Relaxed crystal structures

ZrInB (P-3m1), relaxed in r2SCAN+rVV10:
{"group": "P-3m1", "cell": {"a": 3.243, "c": 10.996}, "sites": [["Zr", "2c", 0, 0, 0.1522], ["B", "2d", "1/3", "2/3", -0.0005], ["In", "2d", "1/3", "2/3", 0.3817]]}

TaW2In (P4/nmm), relaxed in r2SCAN+rVV10:
{"group": "P4/nmm", "origin": 2, "cell": {"a": 3.164, "c": 14.596}, "sites": [["W", "2c", 0.25, 0.25, 0.0554], ["W", "2c", 0.25, 0.25, 0.8394], ["Ta", "2c", 0.25, 0.25, 0.273], ["In", "2c", 0.25, 0.25, 0.5901]]}

KTi2W3In2 (P4/nmm), relaxed in r2SCAN+rVV10:
{"group": "P4/nmm", "origin": 2, "cell": {"a": 4.513, "c": 19.28}, "sites": [["W", "2c", 0.25, 0.25, 0], ["W", "4f", 0.75, 0.25, 0.0813], ["Ti", "2c", 0.25, 0.25, 0.1589], ["Ti", "2c", 0.25, 0.25, 0.8414], ["In", "4f", 0.75, 0.25, 0.2535], ["K", "2c", 0.25, 0.25, 0.4018]]}

CsTi4W6In4 (P4/mmm), relaxed in r2SCAN+rVV10:
{"group": "P4/mmm", "cell": {"a": 4.512, "c": 16.237}, "sites": [["W", "1a", 0, 0, 0], ["W", "1c", 0.5, 0.5, 0], ["W", "4i", 0, 0.5, 0.0966], ["Ti", "2g", 0, 0, 0.1884], ["Ti", "2h", 0.5, 0.5, 0.1883], ["In", "4i", 0, 0.5, 0.3008], ["Cs", "1b", 0, 0, 0.5]]}

CsTi4W6In4 (P4/mmm), relaxed in PBEsol:
{"group": "P4/mmm", "cell": {"a": 4.494, "c": 16.169}, "sites": [["W", "1a", 0, 0, 0], ["W", "1c", 0.5, 0.5, 0], ["W", "4i", 0, 0.5, 0.0969], ["Ti", "2g", 0, 0, 0.1887], ["Ti", "2h", 0.5, 0.5, 0.1887], ["In", "4i", 0, 0.5, 0.301], ["Cs", "1b", 0, 0, 0.5]]}

CsTi4Mo6In4 (P4/mmm), relaxed in PBEsol:
{"group": "P4/mmm", "cell": {"a": 4.49, "c": 16.08}, "sites": [["Mo", "1a", 0, 0, 0], ["Mo", "1c", 0.5, 0.5, 0], ["Mo", "4i", 0, 0.5, 0.0961], ["Ti", "2g", 0, 0, 0.1862], ["Ti", "2h", 0.5, 0.5, 0.1861], ["In", "4i", 0, 0.5, 0.2993], ["Cs", "1b", 0, 0, 0.5]]}

CsTi4Ta6In4 (P4/mmm), relaxed in PBEsol:
{"group": "P4/mmm", "cell": {"a": 4.628, "c": 16.217}, "sites": [["Ta", "1a", 0, 0, 0], ["Ta", "1c", 0.5, 0.5, 0], ["Ta", "4i", 0, 0.5, 0.1006], ["Ti", "2g", 0, 0, 0.1953], ["Ti", "2h", 0.5, 0.5, 0.1949], ["In", "4i", 0, 0.5, 0.302], ["Cs", "1b", 0, 0, 0.5]]}

NaZrInB (P-3m1), relaxed in r2SCAN+rVV10:
{"group": "P-3m1", "cell": {"a": 3.25, "c": 16.993}, "sites": [["Zr", "2c", 0, 0, 0.0988], ["B", "2d", "1/3", "2/3", -0.0005], ["In", "2d", "1/3", "2/3", 0.2485], ["Na", "2d", "1/3", "2/3", 0.5922]]}
